Relaxed structures from a DFT study of Rh on Cu's site at the 1/2⟨110⟩ edge dislocation in Cu (Fm-3m)

They can include metastable forms and reference structures, such as a clean host or a free molecule. Learned potentials proposed many of the starting structures, and made any amorphous part.

The defect in the dipole's cell (Cu743Rh), relaxed in PBEsol with the first 502 atoms held:
744
Lattice="39.2928 0 0 0.0652 24.6673 2.1821 0 0 8.7284" pbc="T T T"
Cu 12.999 1.242 0.629
Cu 15.63 1.194 0.639
Cu 18.799 7.198 0.646
Cu 26.096 0.787 0.714
Cu 28.706 0.751 0.716
Cu 31.32 0.75 0.717
Cu 33.928 0.782 0.716
Cu 23.487 0.863 0.704
Cu 36.534 0.855 0.705
Cu 20.872 0.974 0.684
Cu 39.145 0.963 0.687
Cu 18.251 1.096 0.66
Cu 4.413 7.314 0.707
Cu 16.393 7.328 0.745
Cu 6.801 7.376 0.841
Cu 14.007 7.36 0.882
Cu 9.194 7.347 0.952
Cu 11.606 7.337 0.968
Cu 11.69 3.262 1.247
Cu 1.09 3.043 1.344
Cu 19.637 3.057 1.338
Cu 3.714 3.163 1.313
Cu 6.355 3.248 1.277
Cu 14.358 3.248 1.267
Cu 17.007 3.177 1.303
Cu 9.016 3.266 1.251
Cu 25.071 9.005 1.345
Cu 27.552 8.967 1.328
Cu 30.038 8.955 1.322
Cu 32.524 8.962 1.328
Cu 35.009 8.998 1.342
Cu 27.433 2.8 1.384
Cu 30.016 2.782 1.385
Cu 32.599 2.797 1.386
Cu 35.184 2.846 1.381
Cu 22.25 2.94 1.364
Cu 24.846 2.852 1.379
Cu 37.776 2.931 1.367
Cu 22.6 9.085 1.366
Cu 37.483 9.075 1.36
Cu 0.648 9.191 1.385
Cu 20.147 9.207 1.397
Cu 17.708 9.346 1.448
Cu 25.18 15.216 1.362
Cu 34.923 15.206 1.37
Cu 22.742 15.31 1.433
Cu 15.269 9.433 1.52
Cu 20.303 15.45 1.482
Cu 17.848 15.568 1.511
Cu 12.832 9.444 1.587
Cu 10.356 5.27 1.825
Cu 13.034 5.269 1.841
Cu 4.961 5.233 1.935
Cu 15.742 5.24 1.909
Cu 7.671 5.276 1.856
Cu 28.846 17.306 1.912
Cu 31.258 17.299 1.918
Cu 21.044 5.02 2.031
Cu 38.989 5.01 2.039
Cu 2.3 5.124 2.001
Cu 18.425 5.138 1.986
Cu 26.448 17.282 2.005
Cu 33.654 17.268 2.021
Cu 28.745 4.833 2.072
Cu 31.298 4.831 2.073
Cu 23.625 4.925 2.056
Cu 26.189 4.862 2.068
Cu 33.853 4.858 2.071
Cu 36.414 4.918 2.061
Cu 28.811 11.034 2.053
Cu 31.277 11.031 2.054
Cu 33.744 11.046 2.075
Cu 23.883 11.112 2.106
Cu 26.346 11.054 2.075
Cu 36.209 11.102 2.103
Cu 21.429 11.22 2.137
Cu 24.061 17.325 2.143
Cu 18.982 11.357 2.171
Cu 16.533 11.468 2.212
Cu 21.652 17.459 2.234
Cu 27.432 23.404 2.246
Cu 30.076 23.39 2.249
Cu 32.718 23.4 2.246
Cu 24.803 23.457 2.235
Cu 35.344 23.451 2.234
Cu 22.181 23.559 2.213
Cu 19.561 23.681 2.189
Cu 16.947 23.789 2.17
Cu 19.193 17.585 2.266
Cu 14.316 1.224 2.814
Cu 16.941 1.15 2.831
Cu 24.998 6.94 2.784
Cu 27.512 6.899 2.781
Cu 30.03 6.886 2.78
Cu 32.547 6.896 2.782
Cu 35.064 6.934 2.784
Cu 22.495 7.017 2.787
Cu 37.572 7.008 2.784
Cu 0.765 7.115 2.794
Cu 20.02 7.13 2.805
Cu 3.209 7.248 2.841
Cu 25.143 13.148 2.826
Cu 27.597 13.119 2.782
Cu 30.048 13.114 2.764
Cu 32.5 13.112 2.784
Cu 34.956 13.138 2.828
Cu 30.013 0.746 2.898
Cu 24.791 0.82 2.893
Cu 27.4 0.765 2.898
Cu 32.625 0.761 2.899
Cu 35.231 0.814 2.894
Cu 22.18 0.915 2.877
Cu 37.838 0.906 2.879
Cu 19.562 1.036 2.854
Cu 17.591 7.269 2.869
Cu 22.69 13.235 2.871
Cu 20.244 13.369 2.907
Cu 17.794 13.494 2.938
Cu 5.608 7.36 2.953
Cu 15.2 7.36 2.996
Cu 20.692 19.578 3.042
Cu 18.099 19.684 3.009
Cu 12.81 7.347 3.118
Cu 7.995 7.365 3.088
Cu 23.334 19.458 3.099
Cu 10.399 7.336 3.155
Cu 26.039 19.384 3.182
Cu 28.735 19.375 3.229
Cu 31.409 19.37 3.226
Cu 34.108 19.375 3.173
Cu 7.683 3.263 3.444
Cu 10.353 3.264 3.428
Cu 13.026 3.259 3.437
Cu 20.946 2.996 3.534
Cu 39.077 2.984 3.539
Cu 2.4 3.104 3.512
Cu 18.324 3.12 3.504
Cu 5.032 3.214 3.477
Cu 15.685 3.222 3.467
Cu 23.833 9.04 3.537
Cu 26.311 8.982 3.518
Cu 28.795 8.958 3.506
Cu 31.281 8.956 3.506
Cu 33.767 8.975 3.517
Cu 36.248 9.031 3.533
Cu 26.4 15.2 3.506
Cu 28.835 15.202 3.456
Cu 31.267 15.197 3.458
Cu 33.703 15.189 3.514
Cu 26.14 2.821 3.565
Cu 28.725 2.787 3.567
Cu 31.308 2.786 3.568
Cu 33.891 2.817 3.567
Cu 23.549 2.892 3.555
Cu 36.479 2.884 3.558
Cu 21.371 9.142 3.562
Cu 38.715 9.129 3.553
Cu 18.926 9.278 3.602
Cu 36.143 15.245 3.589
Cu 23.96 15.253 3.582
Cu 21.523 15.38 3.643
Cu 14.05 9.445 3.74
Cu 16.489 9.4 3.664
Cu 19.077 15.513 3.68
Cu 16.613 15.611 3.704
Cu 22.108 21.536 3.732
Cu 19.487 21.659 3.703
Cu 16.885 21.76 3.683
Cu 24.745 21.429 3.769
Cu 27.402 21.386 3.801
Cu 30.075 21.38 3.811
Cu 32.746 21.379 3.798
Cu 35.399 21.422 3.766
Cu 9.018 5.274 4.016
Cu 11.693 5.269 4.009
Cu 17.093 5.196 4.133
Cu 6.315 5.265 4.074
Cu 14.385 5.262 4.051
Cu 27.644 17.294 4.13
Cu 30.053 17.308 4.084
Cu 32.459 17.282 4.141
Cu 24.909 4.889 4.246
Cu 35.132 4.884 4.25
Cu 22.338 4.968 4.228
Cu 37.699 4.961 4.234
Cu 0.993 5.065 4.204
Cu 19.741 5.077 4.194
Cu 3.622 5.183 4.154
Cu 27.579 11.041 4.244
Cu 30.044 11.031 4.232
Cu 32.511 11.035 4.245
Cu 27.468 4.844 4.253
Cu 30.021 4.828 4.255
Cu 32.575 4.841 4.255
Cu 25.114 11.077 4.273
Cu 34.978 11.068 4.271
Cu 37.438 11.149 4.3
Cu 22.654 11.16 4.304
Cu 20.205 11.288 4.336
Cu 25.255 17.287 4.257
Cu 34.846 17.277 4.274
Cu 15.642 23.831 4.346
Cu 17.758 11.419 4.373
Cu 15.305 11.501 4.418
Cu 22.862 17.388 4.38
Cu 20.428 17.526 4.438
Cu 26.115 23.425 4.424
Cu 28.753 23.394 4.43
Cu 31.399 23.391 4.43
Cu 34.033 23.419 4.424
Cu 23.492 23.503 4.407
Cu 36.653 23.495 4.406
Cu 20.87 23.62 4.383
Cu 18.253 23.739 4.361
Cu 17.949 17.636 4.453
Cu 20.872 0.974 5.048
Cu 18.251 1.096 5.024
Cu 12.999 1.242 4.993
Cu 15.63 1.194 5.003
Cu 26.254 6.915 4.964
Cu 28.771 6.889 4.962
Cu 31.288 6.888 4.963
Cu 33.806 6.911 4.966
Cu 23.744 6.974 4.967
Cu 36.32 6.966 4.966
Cu 21.253 7.069 4.975
Cu 38.819 7.058 4.969
Cu 1.993 7.179 4.992
Cu 18.799 7.198 5.011
Cu 26.37 13.128 4.984
Cu 28.823 13.116 4.951
Cu 31.274 13.112 4.952
Cu 33.728 13.119 4.987
Cu 23.916 13.183 5.031
Cu 36.183 13.174 5.033
Cu 26.096 0.787 5.079
Cu 28.706 0.751 5.08
Cu 31.32 0.75 5.081
Cu 33.928 0.782 5.08
Cu 23.487 0.863 5.068
Cu 36.534 0.855 5.07
Cu 39.145 0.963 5.051
Cu 4.413 7.314 5.071
Cu 16.393 7.328 5.109
Cu 21.467 13.3 5.072
Cu 19.02 13.436 5.105
Cu 16.565 13.54 5.136
Cu 6.801 7.376 5.206
Cu 14.007 7.36 5.246
Cu 22.005 19.517 5.248
Cu 19.391 19.634 5.205
Cu 16.812 19.727 5.182
Cu 9.194 7.347 5.316
Cu 11.606 7.337 5.332
Cu 24.681 19.411 5.322
Cu 35.464 19.403 5.313
Cu 27.392 19.376 5.395
Cu 30.071 19.374 5.415
Cu 32.754 19.367 5.389
Cu 6.355 3.248 5.641
Cu 14.358 3.248 5.632
Cu 9.016 3.266 5.615
Cu 11.69 3.262 5.612
Cu 30.051 15.202 5.632
Cu 27.433 2.8 5.749
Cu 35.184 2.846 5.746
Cu 22.25 2.94 5.728
Cu 24.846 2.852 5.743
Cu 37.776 2.931 5.731
Cu 1.09 3.043 5.708
Cu 19.637 3.057 5.702
Cu 3.714 3.163 5.677
Cu 17.007 3.177 5.668
Cu 25.071 9.005 5.709
Cu 27.552 8.967 5.693
Cu 30.038 8.955 5.686
Cu 32.524 8.962 5.692
Cu 35.009 8.998 5.707
Cu 22.6 9.085 5.73
Cu 37.483 9.075 5.724
Cu 25.18 15.216 5.727
Cu 27.619 15.199 5.657
Cu 32.484 15.189 5.662
Cu 34.923 15.206 5.734
Cu 30.016 2.782 5.75
Cu 32.599 2.797 5.75
Cu 0.648 9.191 5.75
Cu 20.147 9.207 5.761
Cu 17.708 9.346 5.812
Cu 22.742 15.31 5.798
Cu 20.303 15.45 5.846
Cu 15.269 9.433 5.884
Cu 17.848 15.568 5.875
Cu 23.424 21.477 5.933
Cu 20.795 21.598 5.898
Cu 18.184 21.713 5.874
Cu 12.832 9.444 5.951
Cu 26.071 21.399 5.969
Cu 28.737 21.382 5.991
Cu 31.411 21.378 5.99
Cu 34.075 21.391 5.966
Cu 7.671 5.276 6.22
Cu 10.356 5.27 6.189
Cu 13.034 5.268 6.205
Cu 18.425 5.138 6.35
Cu 4.961 5.233 6.299
Cu 15.742 5.24 6.273
Cu 28.846 17.306 6.276
Cu 31.258 17.299 6.282
Cu 28.745 4.833 6.436
Cu 31.298 4.831 6.437
Cu 23.625 4.925 6.421
Cu 26.189 4.862 6.432
Cu 33.853 4.858 6.435
Cu 36.414 4.918 6.425
Cu 21.044 5.02 6.395
Cu 38.989 5.01 6.403
Cu 2.3 5.124 6.365
Cu 28.811 11.034 6.417
Cu 31.277 11.031 6.418
Cu 33.744 11.046 6.439
Cu 26.346 11.054 6.439
Cu 26.448 17.282 6.369
Cu 33.654 17.268 6.385
Cu 23.883 11.112 6.471
Cu 36.209 11.102 6.468
Cu 21.429 11.22 6.501
Cu 18.982 11.357 6.535
Cu 24.061 17.325 6.507
Cu 16.947 23.789 6.534
Cu 16.533 11.468 6.577
Cu 21.652 17.459 6.599
Cu 19.193 17.585 6.631
Cu 27.432 23.404 6.61
Cu 30.076 23.39 6.613
Cu 32.718 23.4 6.61
Cu 24.803 23.457 6.599
Cu 35.344 23.451 6.598
Cu 22.181 23.559 6.577
Cu 19.561 23.681 6.553
Cu 24.998 6.94 7.148
Cu 27.512 6.899 7.145
Cu 30.03 6.886 7.144
Cu 32.547 6.896 7.146
Cu 35.064 6.934 7.148
Cu 37.572 7.008 7.148
Cu 27.597 13.119 7.146
Cu 30.049 13.114 7.128
Cu 32.5 13.112 7.148
Cu 22.18 0.915 7.241
Cu 37.838 0.906 7.243
Cu 19.562 1.036 7.218
Cu 14.316 1.224 7.178
Cu 16.941 1.15 7.195
Cu 22.495 7.017 7.151
Cu 0.765 7.115 7.157
Cu 20.02 7.13 7.168
Cu 3.209 7.248 7.204
Cu 17.591 7.269 7.233
Cu 25.143 13.148 7.19
Cu 34.956 13.138 7.192
Cu 22.69 13.235 7.235
Cu 30.013 0.746 7.262
Cu 24.791 0.82 7.256
Cu 27.4 0.765 7.262
Cu 32.625 0.761 7.263
Cu 35.231 0.814 7.258
Cu 5.608 7.36 7.316
Cu 20.244 13.369 7.271
Cu 17.794 13.494 7.303
Cu 15.2 7.36 7.36
Cu 20.692 19.578 7.406
Cu 18.099 19.684 7.374
Cu 10.399 7.336 7.519
Cu 12.809 7.347 7.482
Cu 7.995 7.365 7.452
Cu 26.039 19.384 7.546
Cu 34.108 19.375 7.537
Cu 23.334 19.458 7.463
Cu 28.735 19.375 7.593
Cu 31.409 19.37 7.59
Cu 5.032 3.214 7.841
Cu 15.685 3.222 7.83
Cu 7.683 3.263 7.808
Cu 10.353 3.264 7.792
Cu 13.026 3.259 7.801
Cu 28.835 15.202 7.82
Cu 31.267 15.197 7.823
Cu 26.14 2.821 7.929
Cu 28.725 2.787 7.931
Cu 31.308 2.786 7.932
Cu 33.891 2.817 7.931
Cu 23.549 2.892 7.919
Cu 36.479 2.884 7.921
Cu 20.946 2.996 7.898
Cu 39.077 2.984 7.902
Cu 2.4 3.104 7.875
Cu 18.324 3.12 7.868
Cu 23.833 9.04 7.901
Cu 26.311 8.982 7.882
Cu 28.795 8.958 7.869
Cu 31.281 8.956 7.869
Cu 33.767 8.975 7.881
Cu 36.248 9.031 7.896
Cu 21.371 9.142 7.926
Cu 38.715 9.129 7.917
Cu 26.4 15.2 7.871
Cu 33.703 15.189 7.878
Cu 23.96 15.253 7.947
Cu 18.926 9.278 7.965
Cu 16.489 9.4 8.028
Cu 36.143 15.245 7.954
Cu 21.523 15.379 8.007
Cu 19.077 15.513 8.045
Cu 16.885 21.76 8.048
Cu 14.05 9.445 8.104
Cu 16.613 15.611 8.069
Cu 24.745 21.429 8.134
Cu 35.399 21.422 8.13
Cu 22.108 21.536 8.097
Cu 19.487 21.659 8.067
Cu 27.402 21.386 8.165
Cu 30.075 21.38 8.176
Cu 32.746 21.379 8.162
Cu 6.315 5.265 8.438
Cu 9.018 5.274 8.38
Cu 11.693 5.269 8.373
Cu 14.385 5.262 8.414
Cu 30.053 17.308 8.448
Cu 3.622 5.183 8.518
Cu 17.093 5.196 8.497
Cu 27.644 17.294 8.494
Cu 32.459 17.282 8.506
Cu 27.468 4.844 8.616
Cu 30.021 4.828 8.618
Cu 32.575 4.841 8.619
Cu 24.909 4.889 8.609
Cu 35.132 4.884 8.613
Cu 22.338 4.968 8.592
Cu 37.699 4.961 8.597
Cu 0.993 5.065 8.568
Cu 19.741 5.077 8.558
Cu 27.579 11.041 8.608
Cu 30.044 11.031 8.596
Cu 32.511 11.035 8.608
Cu 25.114 11.077 8.637
Cu 34.978 11.068 8.635
Cu 25.255 17.287 8.622
Cu 34.846 17.277 8.638
Cu 37.438 11.149 8.663
Cu 22.654 11.16 8.668
Cu 20.205 11.288 8.699
Cu 17.758 11.419 8.737
Cu 22.862 17.388 8.744
Cu 20.87 23.62 8.748
Cu 18.253 23.739 8.725
Cu 15.642 23.831 8.711
Cu 15.305 11.501 8.782
Cu 20.428 17.526 8.803
Cu 17.949 17.636 8.818
Cu 26.115 23.425 8.789
Cu 28.753 23.394 8.795
Cu 31.399 23.391 8.795
Cu 34.033 23.419 8.789
Cu 23.492 23.503 8.771
Cu 36.653 23.495 8.771
Cu 26.254 6.915 9.328
Cu 28.771 6.889 9.326
Cu 31.288 6.888 9.327
Cu 33.806 6.911 9.329
Cu 23.744 6.974 9.331
Cu 36.32 6.966 9.33
Cu 21.253 7.069 9.338
Cu 38.819 7.058 9.332
Cu 26.37 13.128 9.349
Cu 28.823 13.116 9.315
Cu 31.274 13.112 9.317
Cu 1.993 7.179 9.356
Cu 33.728 13.119 9.352
Cu 23.916 13.183 9.396
Cu 36.183 13.174 9.398
Cu 21.467 13.3 9.436
Cu 19.02 13.436 9.47
Cu 16.565 13.54 9.501
Cu 16.812 19.727 9.546
Cu 22.005 19.517 9.613
Cu 19.391 19.634 9.57
Cu 24.681 19.411 9.687
Cu 35.464 19.403 9.677
Cu 27.392 19.376 9.76
Cu 30.071 19.374 9.78
Cu 32.754 19.367 9.753
Cu 27.619 15.199 10.022
Cu 30.051 15.202 9.997
Cu 32.484 15.189 10.027
Cu 18.184 21.713 10.239
Cu 26.071 21.399 10.334
Cu 34.075 21.391 10.331
Cu 23.424 21.477 10.297
Cu 20.795 21.598 10.263
Cu 28.737 21.382 10.356
Cu 31.411 21.378 10.355
Cu 5.089 1.187 0.642
Cu 7.713 1.242 0.629
Cu 10.354 1.254 0.626
Cu 2.47 1.083 0.664
Cu 3.089 9.328 1.431
Cu 37.36 15.303 1.439
Cu 5.526 9.43 1.499
Cu 0.506 15.439 1.486
Cu 2.961 15.559 1.512
Cu 5.435 15.637 1.54
Cu 15.377 15.644 1.531
Cu 12.896 15.679 1.547
Cu 10.4 9.442 1.608
Cu 7.966 9.453 1.573
Cu 7.923 15.677 1.555
Cu 10.41 15.689 1.552
Cu 38.664 11.207 2.132
Cu 1.817 11.341 2.164
Cu 4.266 11.462 2.204
Cu 36.039 17.319 2.158
Cu 38.452 17.452 2.244
Cu 37.961 23.55 2.214
Cu 1.286 23.67 2.191
Cu 3.9 23.779 2.17
Cu 6.506 23.859 2.156
Cu 9.114 23.892 2.157
Cu 11.729 23.895 2.16
Cu 14.34 23.863 2.161
Cu 6.72 11.518 2.252
Cu 9.175 11.533 2.286
Cu 11.626 11.527 2.29
Cu 14.078 11.518 2.259
Cu 1.62 17.576 2.271
Cu 4.114 17.67 2.274
Cu 6.636 17.729 2.274
Cu 14.192 17.732 2.275
Cu 16.7 17.678 2.273
Cu 9.164 17.755 2.276
Cu 11.679 17.756 2.278
Cu 3.779 1.139 2.834
Cu 6.399 1.221 2.815
Cu 9.032 1.252 2.809
Cu 11.678 1.251 2.809
Cu 1.16 1.023 2.858
Cu 37.407 13.226 2.871
Cu 0.559 13.356 2.906
Cu 3.007 13.482 2.937
Cu 5.469 13.568 2.97
Cu 7.937 13.605 2.997
Cu 10.406 13.611 3.006
Cu 12.871 13.603 2.996
Cu 15.335 13.572 2.969
Cu 0.145 19.568 3.039
Cu 2.734 19.675 3.01
Cu 5.303 19.756 2.981
Cu 7.867 19.803 2.975
Cu 10.421 19.816 2.987
Cu 12.974 19.804 2.987
Cu 15.531 19.761 2.994
Cu 36.805 19.451 3.093
Cu 1.869 9.259 3.587
Cu 4.307 9.388 3.643
Cu 38.577 15.371 3.647
Cu 6.747 9.45 3.72
Cu 1.73 15.502 3.683
Cu 4.192 15.6 3.704
Cu 6.678 15.662 3.726
Cu 9.171 15.682 3.732
Cu 11.655 15.686 3.733
Cu 14.138 15.665 3.722
Cu 38.031 21.528 3.732
Cu 1.354 21.649 3.704
Cu 3.956 21.751 3.682
Cu 6.545 21.828 3.665
Cu 14.297 21.828 3.675
Cu 9.129 21.857 3.67
Cu 11.713 21.859 3.673
Cu 9.184 9.447 3.778
Cu 11.616 9.44 3.786
Cu 0.594 11.273 4.329
Cu 5.203 23.826 4.344
Cu 7.81 23.883 4.338
Cu 10.421 23.898 4.34
Cu 13.034 23.883 4.342
Cu 3.039 11.404 4.365
Cu 5.492 11.494 4.409
Cu 37.24 17.383 4.392
Cu 0.384 17.517 4.444
Cu 5.363 17.703 4.433
Cu 7.912 17.745 4.434
Cu 39.271 23.609 4.384
Cu 2.594 23.728 4.362
Cu 7.949 11.525 4.453
Cu 10.402 11.527 4.475
Cu 12.852 11.525 4.46
Cu 2.862 17.626 4.455
Cu 12.936 17.747 4.458
Cu 15.447 17.71 4.456
Cu 10.424 17.758 4.458
Cu 2.469 1.084 5.028
Cu 5.088 1.187 5.006
Cu 7.713 1.243 4.993
Cu 10.355 1.256 4.99
Cu 38.63 13.289 5.072
Cu 1.781 13.422 5.104
Cu 4.235 13.526 5.134
Cu 6.586 19.805 5.149
Cu 6.703 13.583 5.163
Cu 9.174 13.604 5.185
Cu 11.639 13.608 5.186
Cu 14.103 13.593 5.167
Cu 38.132 19.508 5.244
Cu 1.444 19.624 5.205
Cu 4.022 19.719 5.177
Cu 9.143 19.812 5.164
Cu 11.696 19.813 5.169
Cu 14.25 19.786 5.172
Cu 3.088 9.326 5.795
Cu 37.359 15.303 5.804
Cu 0.504 15.439 5.849
Cu 7.84 21.852 5.85
Cu 5.526 9.43 5.863
Cu 7.966 9.452 5.937
Cu 2.957 15.555 5.878
Cu 5.424 15.615 5.89
Cu 15.377 15.644 5.896
Cu 7.934 15.655 5.906
Cu 10.415 15.685 5.918
Cu 12.897 15.678 5.91
Cu 36.717 21.47 5.93
Cu 39.342 21.589 5.898
Cu 2.658 21.703 5.874
Cu 5.249 21.799 5.856
Cu 13.005 21.848 5.855
Cu 15.59 21.799 5.86
Cu 10.421 21.862 5.853
Cu 10.4 9.44 5.972
Cu 38.664 11.207 6.496
Cu 1.818 11.342 6.529
Cu 36.038 17.319 6.522
Cu 3.898 23.783 6.535
Cu 6.506 23.861 6.522
Cu 9.116 23.897 6.522
Cu 11.727 23.894 6.523
Cu 14.339 23.863 6.525
Cu 4.265 11.457 6.568
Cu 6.72 11.516 6.615
Cu 14.078 11.518 6.624
Cu 38.45 17.452 6.608
Cu 1.614 17.576 6.635
Cu 4.091 17.67 6.638
Rh 6.636 17.731 6.639
Cu 14.194 17.732 6.64
Cu 16.701 17.677 6.637
Cu 9.186 17.756 6.641
Cu 11.684 17.756 6.641
Cu 37.962 23.55 6.577
Cu 1.288 23.67 6.555
Cu 9.175 11.528 6.651
Cu 11.625 11.528 6.655
Cu 1.159 1.024 7.223
Cu 3.779 1.139 7.2
Cu 6.399 1.222 7.179
Cu 9.032 1.252 7.174
Cu 11.679 1.252 7.174
Cu 37.407 13.226 7.235
Cu 0.56 13.357 7.272
Cu 3.01 13.484 7.302
Cu 5.469 13.561 7.333
Cu 15.335 13.572 7.334
Cu 10.428 19.821 7.349
Cu 7.938 13.597 7.361
Cu 10.403 13.613 7.371
Cu 12.87 13.604 7.362
Cu 0.142 19.569 7.405
Cu 2.727 19.678 7.372
Cu 5.287 19.778 7.361
Cu 7.883 19.829 7.356
Cu 12.976 19.804 7.353
Cu 15.532 19.761 7.357
Cu 36.804 19.45 7.456
Cu 1.87 9.259 7.952
Cu 4.307 9.388 8.009
Cu 38.58 15.372 8.012
Cu 1.732 15.504 8.047
Cu 3.949 21.759 8.048
Cu 6.544 21.831 8.035
Cu 14.298 21.828 8.039
Cu 9.136 21.867 8.037
Cu 11.716 21.861 8.038
Cu 9.184 9.447 8.143
Cu 6.747 9.45 8.085
Cu 4.198 15.606 8.071
Cu 6.679 15.64 8.105
Cu 9.165 15.688 8.1
Cu 11.652 15.687 8.097
Cu 14.135 15.666 8.086
Cu 38.03 21.528 8.095
Cu 1.351 21.651 8.068
Cu 11.616 9.441 8.15
Cu 0.595 11.273 8.694
Cu 3.041 11.405 8.73
Cu 39.27 23.61 8.749
Cu 2.591 23.731 8.728
Cu 5.202 23.827 8.709
Cu 7.81 23.884 8.703
Cu 10.424 23.902 8.706
Cu 13.035 23.884 8.706
Cu 5.492 11.495 8.774
Cu 7.949 11.527 8.819
Cu 10.401 11.53 8.84
Cu 12.851 11.526 8.825
Cu 37.24 17.383 8.756
Cu 0.383 17.517 8.81
Cu 2.861 17.628 8.821
Cu 5.361 17.705 8.843
Cu 7.912 17.748 8.844
Cu 12.936 17.748 8.824
Cu 15.447 17.709 8.821
Cu 10.424 17.76 8.825
Cu 38.63 13.289 9.436
Cu 1.784 13.424 9.469
Cu 4.239 13.534 9.499
Cu 6.703 13.586 9.533
Cu 9.17 13.612 9.55
Cu 14.103 13.593 9.531
Cu 4.014 19.723 9.546
Cu 6.586 19.783 9.527
Cu 9.15 19.817 9.532
Cu 11.699 19.814 9.534
Cu 14.252 19.787 9.536
Cu 11.637 13.61 9.551
Cu 38.128 19.509 9.609
Cu 1.442 19.625 9.57
Cu 2.654 21.705 10.24
Cu 5.251 21.792 10.218
Cu 7.838 21.845 10.212
Cu 13.006 21.849 10.22
Cu 15.59 21.799 10.224
Cu 10.424 21.864 10.219
Cu 36.716 21.47 10.295
Cu 39.34 21.59 10.263
